Relaxed crystal structures

Bi2MoTe2 (Pmm2), relaxed in r2SCAN+rVV10:
{"group": "Pmm2", "cell": {"a": 3.42, "b": 13.535, "c": 6.351}, "sites": [["Mo", "1a", 0, 0, 0], ["Mo", "1c", 0.5, 0, 0.5028], ["Te", "2g", 0, 0.1317, 0.3298], ["Te", "2h", 0.5, 0.1332, 0.83], ["Bi", "2g", 0, 0.3897, 0.0867], ["Bi", "2g", 0, 0.3894, 0.5856]]}

Bi2Mo3Te3 (P21/m), relaxed in r2SCAN+rVV10:
{"group": "P2_1/m", "cell": {"a": 8.678, "b": 4.536, "c": 12.187, "beta": 95.18}, "sites": [["Mo", "2e", 0.0637, 0.25, 0.1218], ["Mo", "2e", 0.8256, 0.25, 0.9726], ["Mo", "2e", 0.109, 0.25, 0.9086], ["Te", "2e", 0.3664, 0.25, 0.0656], ["Te", "2e", 0.7689, 0.25, 0.1983], ["Te", "2e", 0.8558, 0.25, 0.7428], ["Bi", "2e", 0.098, 0.25, 0.5591], ["Bi", "2e", 0.4145, 0.25, 0.4382]]}

BiMo3Te3 (Imma), relaxed in r2SCAN+rVV10:
{"group": "Imma", "cell": {"a": 11.854, "b": 4.543, "c": 14.461}, "sites": [["Bi", "4e", 0, 0.25, 0.5714], ["Mo", "4e", 0, 0.25, 0.8976], ["Mo", "8i", 0.1145, 0.25, 0.0521], ["Te", "4e", 0, 0.25, 0.2226], ["Te", "8i", 0.2406, 0.25, 0.8861]]}

PbMo3Te3 (Imma), relaxed in r2SCAN+rVV10:
{"group": "Imma", "cell": {"a": 11.789, "b": 4.583, "c": 14.32}, "sites": [["Pb", "4e", 0, 0.25, 0.5661], ["Mo", "4e", 0, 0.25, 0.8939], ["Mo", "8i", 0.1129, 0.25, 0.0529], ["Te", "4e", 0, 0.25, 0.2258], ["Te", "8i", 0.2385, 0.25, 0.8848]]}

Bi2Mo3Te3 (C2/m), relaxed in r2SCAN+rVV10:
{"group": "C2/m", "cell": {"a": 18.821, "b": 4.53, "c": 10.909, "beta": 98.64}, "sites": [["Bi", "4i", 0.0433, 0, 0.8939], ["Bi", "4i", 0.6391, 0, 0.0136], ["Te", "4i", 0.3974, 0, 0.7094], ["Te", "4i", 0.2653, 0, 0.205], ["Te", "4i", 0.0929, 0, 0.5873], ["Mo", "4i", 0.1819, 0, 0.4031], ["Mo", "4i", 0.2439, 0, 0.638], ["Mo", "4i", 0.3237, 0, 0.4575]]}

Mo3Sb2Te3 (C2/m), relaxed in r2SCAN+rVV10:
{"group": "C2/m", "cell": {"a": 18.397, "b": 4.495, "c": 10.885, "beta": 97.89}, "sites": [["Sb", "4i", 0.0508, 0, 0.9137], ["Sb", "4i", 0.6386, 0, 0.0274], ["Te", "4i", 0.4015, 0, 0.7106], ["Te", "4i", 0.2668, 0, 0.2033], ["Te", "4i", 0.0895, 0, 0.5901], ["Mo", "4i", 0.1805, 0, 0.403], ["Mo", "4i", 0.2436, 0, 0.6384], ["Mo", "4i", 0.3251, 0, 0.4561]]}

AuMo3Te3 (P63/m), relaxed in r2SCAN+rVV10:
{"group": "P6_3/m", "cell": {"a": 9.483, "c": 4.528}, "sites": [["Au", "2d", "2/3", "1/3", 0.25], ["Mo", "6h", 0.0248, 0.1718, 0.25], ["Te", "6h", 0.3728, 0.313, 0.25]]}

Bi2MoTe2 (R-3m), relaxed in r2SCAN+rVV10:
{"group": "R-3m", "cell": {"a": 4.138, "c": 31.131}, "sites": [["Mo", "3a", 0, 0, 0], ["Te", "6c", 0, 0, 0.3816], ["Bi", "6c", 0, 0, 0.1961]]}
